Relaxed structures from a DFT study of interstitial F in amorphous In-Ga-Zn oxide (In:Ga:Zn = 1:4:1)

They can include metastable forms and reference structures, such as a clean host or a free molecule. Learned potentials proposed many of the starting structures, and made any amorphous part.

A periodic cell (FGa48In12O102Zn12, charge -1), relaxed in r2SCAN:
175
Lattice="12.821 0 0 0 12.821 0 0 0 12.821" pbc="T T T"
O 8.338 12.67 0.016
O 6.083 4.857 0.078
O 10.873 1.553 0.188
O 11.911 11.446 0.264
Ga 4.46 1.267 0.379
O 10.514 9.028 0.406
O 0.316 7.777 0.483
In 3.676 11.188 0.473
O 6.295 1.792 0.609
O 8.818 3.771 0.608
O 1.431 4.865 0.596
In 4.513 6.205 0.642
Ga 12.676 1.541 0.677
O 2.832 7.401 0.696
O 10.614 6.277 0.835
Zn 7.659 7.284 0.754
Ga 6.968 3.507 0.949
O 7.69 9.255 0.925
O 1.786 10.366 1.222
O 3.425 2.724 1.275
Ga 7.464 0.433 1.481
Ga 11.58 7.809 1.509
O 0.78 0.221 1.575
Ga 9.316 9.745 1.615
O 5.906 7.407 1.707
Ga 1.583 8.579 1.741
O 3.874 0.102 1.777
Ga 9.529 5.112 1.754
Ga 0.181 11.226 1.831
Zn 10.053 2.279 1.908
O 12.748 2.941 1.961
Ga 6.182 9.213 2.085
O 4.597 10.134 2.088
Ga 0.564 4.693 2.215
O 12.531 9.298 2.414
Zn 2.358 0.982 2.55
O 8.33 1.69 2.479
O 8.227 6.242 2.453
O 6.631 3.809 2.747
O 4.189 5.461 2.699
O 12.539 6.267 2.747
O 9.429 11.239 2.669
O 6.636 12.221 2.729
O 10.372 3.994 2.886
O 10.154 8.55 2.947
O 11.11 1.11 3.034
Zn 3.494 3.661 3.045
Zn 6.245 5.679 3.009
O 2.031 8.049 3.486
Zn 5.195 0.588 3.599
Ga 12.54 2.092 3.604
O 1.642 4.201 3.597
O 7.259 9.411 3.579
O 12.148 11.473 3.605
Ga 3.841 10.509 3.762
Ga 7.877 11.333 3.825
Ga 7.545 2.615 3.865
O 3.682 1.926 4.012
Ga 11.389 9.698 3.976
Ga 10.551 12.532 4.049
In 8.768 7.422 4.072
O 2.056 10.992 4.073
O 1.166 1.096 4.174
In 3.668 6.902 4.205
Ga 12.172 6.713 4.471
O 4.376 8.921 4.569
Ga 10.303 4.255 4.733
O 10.412 6.176 4.662
O 5.929 6.62 4.658
O 4.606 11.899 4.696
O 8.858 12.679 4.748
O 6.433 1.582 4.853
O 11.988 3.149 5.023
O 8.595 3.544 5.021
O 12.298 8.426 5.034
Ga 0.71 12.238 4.991
In 1.38 9.326 5.135
Zn 1.111 4.37 5.413
In 6.251 8.891 5.525
O 10.391 10.359 5.456
O 11.655 0.244 5.642
Ga 2.821 1.56 5.624
F 7.201 10.88 5.551
O 2.694 5.861 5.813
O 8.177 8.121 5.856
O 0.037 5.996 6.134
O 0.293 10.864 6.22
O 1.858 0.145 6.395
Zn 5.716 2.464 6.431
Ga 6.055 5.898 6.368
Ga 5.029 12.094 6.434
Ga 11.508 1.967 6.537
O 2.262 3.159 6.484
O 5.066 4.338 6.502
O 10.406 4.397 6.632
In 8.324 0.416 6.721
O 2.443 8.446 6.691
O 4.3 1.074 6.788
O 9.739 1.917 6.943
O 7.706 5.378 6.868
Ga 11.33 11.475 6.886
Ga 8.723 3.563 7.015
In 9.667 9.023 7.004
O 5.075 10.183 7.008
O 5.412 7.492 7.101
Ga 3.397 4.56 7.199
Ga 1.531 6.89 7.198
Ga 11.298 5.826 7.276
O 6.519 12.522 7.368
O 7.269 2.458 7.614
Ga 4.07 8.666 7.558
O 12.582 2.617 7.838
O 10.006 7.042 7.829
O 9.661 11.977 7.755
Ga 1.276 12.414 8.038
O 11.229 9.959 8.127
O 12.275 12.635 8.177
O 2.455 5.758 8.332
O 8.169 9.695 8.334
Zn 1.653 2.57 8.364
Ga 8.546 5.971 8.386
O 0.352 7.833 8.372
In 6.31 10.9 8.745
Zn 4.318 0.91 8.81
O 12.065 5.296 8.815
Ga 0.047 9.578 8.829
O 1.49 10.751 8.827
O 3.501 3.529 8.907
O 8.775 4.204 8.943
O 4.443 11.828 9.078
O 2.239 0.823 9.168
O 3.74 8.754 9.345
Ga 7.27 3.021 9.427
Ga 9.261 11.24 9.448
Ga 12.043 3.602 9.472
Ga 11.519 0.494 9.7
O 7.602 6.883 9.658
O 5.651 1.828 9.888
Zn 12.549 6.787 9.921
Ga 7.973 8.659 9.896
O 7.633 12.011 9.888
O 10.968 2.196 9.966
O 1.012 3.526 10.015
Ga 2.206 4.935 9.999
O 6.123 4.379 10.135
In 3.124 10.703 10.136
O 6.358 9.411 10.299
Ga 4.554 3.297 10.451
O 9.358 9.663 10.618
O 10.404 12.174 10.588
O 12.521 9.865 10.747
O 1.372 6.379 10.836
Ga 4.86 8.521 10.837
O 0.106 0.236 10.866
O 8.03 2.177 10.903
O 11.041 7.396 10.921
Ga 1.877 0.955 11.058
Ga 6.727 5.774 11.191
In 6.853 0.436 11.309
O 10.914 4.526 11.262
Ga 10.918 9.152 11.439
O 3.403 4.543 11.475
O 3.53 1.935 11.578
In 9.814 2.844 11.611
O 5.326 6.955 11.587
Ga 0.277 11.405 11.667
O 2.156 11.908 11.681
Ga 10.178 6.073 11.835
O 3.88 9.718 11.816
O 8.325 6.315 12.078
O 1.112 2.143 12.323
O 5.115 12.539 12.284
Zn 10.238 12.474 12.531
Ga 1.463 6.546 12.613
Ga 2.438 3.394 12.669

A periodic cell (FGa48In12O102Zn12, charge -1), relaxed in HSE06:
175
Lattice="12.821 0 0 0 12.821 0 0 0 12.821" pbc="T T T"
O 8.332 12.693 0.018
O 6.064 4.888 0.099
O 10.872 1.575 0.181
O 11.915 11.451 0.258
Ga 4.463 1.267 0.37
O 10.517 9.048 0.411
O 0.32 7.761 0.497
In 3.679 11.191 0.468
O 6.283 1.82 0.623
O 8.795 3.789 0.611
O 1.434 4.855 0.603
Ga 12.675 1.555 0.667
In 4.524 6.248 0.665
O 2.826 7.396 0.687
Zn 7.665 7.3 0.779
O 10.578 6.308 0.857
O 7.702 9.27 0.939
Ga 6.952 3.532 0.957
O 1.789 10.367 1.23
O 3.429 2.728 1.264
Ga 7.451 0.462 1.472
Ga 11.579 7.82 1.503
O 0.762 0.23 1.569
Ga 9.322 9.751 1.633
O 3.852 0.102 1.747
O 5.91 7.434 1.718
Ga 1.579 8.582 1.743
Ga 9.511 5.116 1.759
Ga 0.18 11.23 1.821
Zn 10.048 2.282 1.911
O 12.738 2.936 1.968
Ga 6.189 9.238 2.084
O 4.601 10.148 2.086
Ga 0.562 4.682 2.216
O 12.533 9.295 2.405
Zn 2.347 0.975 2.546
O 8.324 1.702 2.483
O 8.23 6.257 2.482
O 4.188 5.484 2.706
O 9.428 11.242 2.682
O 6.64 12.245 2.721
O 6.639 3.834 2.754
O 12.544 6.25 2.755
O 10.356 4 2.885
O 11.094 1.093 3.031
Zn 3.492 3.667 3.027
Zn 6.243 5.7 3.024
O 10.163 8.559 2.957
O 2.048 8.056 3.484
Zn 5.189 0.597 3.599
Ga 12.525 2.067 3.598
O 1.644 4.195 3.59
O 7.25 9.442 3.576
O 12.15 11.462 3.599
Ga 3.846 10.508 3.76
Ga 7.863 11.345 3.818
Ga 7.542 2.631 3.862
O 3.659 1.916 4.004
Ga 11.409 9.693 3.982
Ga 10.543 12.513 4.043
In 8.814 7.415 4.086
O 2.066 10.982 4.09
O 1.148 1.078 4.168
In 3.668 6.908 4.214
Ga 12.187 6.707 4.471
O 4.379 8.926 4.573
Ga 10.304 4.24 4.732
O 10.433 6.166 4.674
O 5.902 6.625 4.674
O 4.604 11.903 4.687
O 6.411 1.613 4.832
O 8.857 12.657 4.766
O 11.959 3.121 5.008
O 8.6 3.537 5.027
O 12.332 8.421 5.016
Ga 0.711 12.231 4.99
In 1.399 9.323 5.14
Zn 1.164 4.395 5.408
In 6.253 8.884 5.512
O 10.412 10.336 5.467
F 7.159 10.89 5.537
O 11.645 0.223 5.639
Ga 2.832 1.548 5.626
O 2.701 5.865 5.819
O 8.185 8.145 5.831
O 0.044 5.996 6.14
O 0.306 10.861 6.215
O 1.846 0.156 6.397
Zn 5.724 2.464 6.435
Ga 6.051 5.908 6.378
Ga 5.069 12.089 6.41
Ga 11.498 1.948 6.513
O 2.281 3.154 6.478
O 5.07 4.348 6.519
O 10.403 4.388 6.628
In 8.352 0.393 6.736
O 2.445 8.441 6.697
O 4.312 1.052 6.782
O 9.736 1.907 6.947
O 7.702 5.389 6.865
Ga 11.342 11.455 6.886
Ga 8.721 3.557 7.016
In 9.662 9.026 7.011
O 5.077 10.196 7.012
O 5.419 7.51 7.099
Ga 3.405 4.552 7.211
Ga 1.533 6.89 7.216
Ga 11.292 5.818 7.262
O 6.541 12.52 7.367
O 7.27 2.462 7.62
Ga 4.076 8.68 7.554
O 12.589 2.583 7.806
O 10.002 7.037 7.804
O 9.671 11.953 7.763
Ga 1.271 12.402 8.034
O 11.246 9.936 8.111
O 12.274 12.619 8.182
Zn 1.671 2.548 8.347
O 2.452 5.742 8.333
O 8.167 9.691 8.329
Ga 8.546 5.969 8.381
O 0.365 7.82 8.401
In 6.312 10.9 8.746
Zn 4.33 0.89 8.809
O 12.026 5.277 8.813
Ga 0.05 9.566 8.84
O 1.488 10.744 8.832
O 3.511 3.516 8.896
O 8.765 4.205 8.929
O 4.464 11.819 9.117
O 2.239 0.804 9.166
O 3.746 8.765 9.341
Ga 7.271 3.023 9.431
Ga 12.062 3.566 9.401
Ga 9.259 11.242 9.459
Ga 11.523 0.493 9.699
O 7.619 6.881 9.661
O 5.654 1.828 9.892
Zn 12.524 6.756 9.931
Ga 7.972 8.658 9.886
O 7.63 11.999 9.894
O 10.984 2.2 9.967
O 1.01 3.512 9.976
Ga 2.194 4.922 9.997
In 3.122 10.704 10.132
O 6.129 4.37 10.166
O 6.359 9.405 10.284
Ga 4.551 3.289 10.443
O 9.362 9.658 10.602
O 10.401 12.185 10.585
O 12.51 9.868 10.748
O 1.348 6.345 10.848
Ga 4.86 8.532 10.833
O 0.108 0.234 10.862
O 8.046 2.167 10.89
O 11.031 7.397 10.941
Ga 1.88 0.945 11.056
Ga 6.71 5.784 11.207
In 6.863 0.434 11.303
O 10.87 4.547 11.299
Ga 10.911 9.152 11.441
O 3.387 4.515 11.452
O 3.53 1.917 11.576
In 9.814 2.858 11.601
O 5.311 6.967 11.588
Ga 0.272 11.407 11.66
O 2.15 11.899 11.671
O 3.889 9.737 11.807
Ga 10.148 6.089 11.858
O 8.3 6.338 12.088
O 1.115 2.144 12.313
O 5.147 12.546 12.299
Zn 10.237 12.499 12.526
Ga 1.461 6.532 12.619
Ga 2.441 3.389 12.666
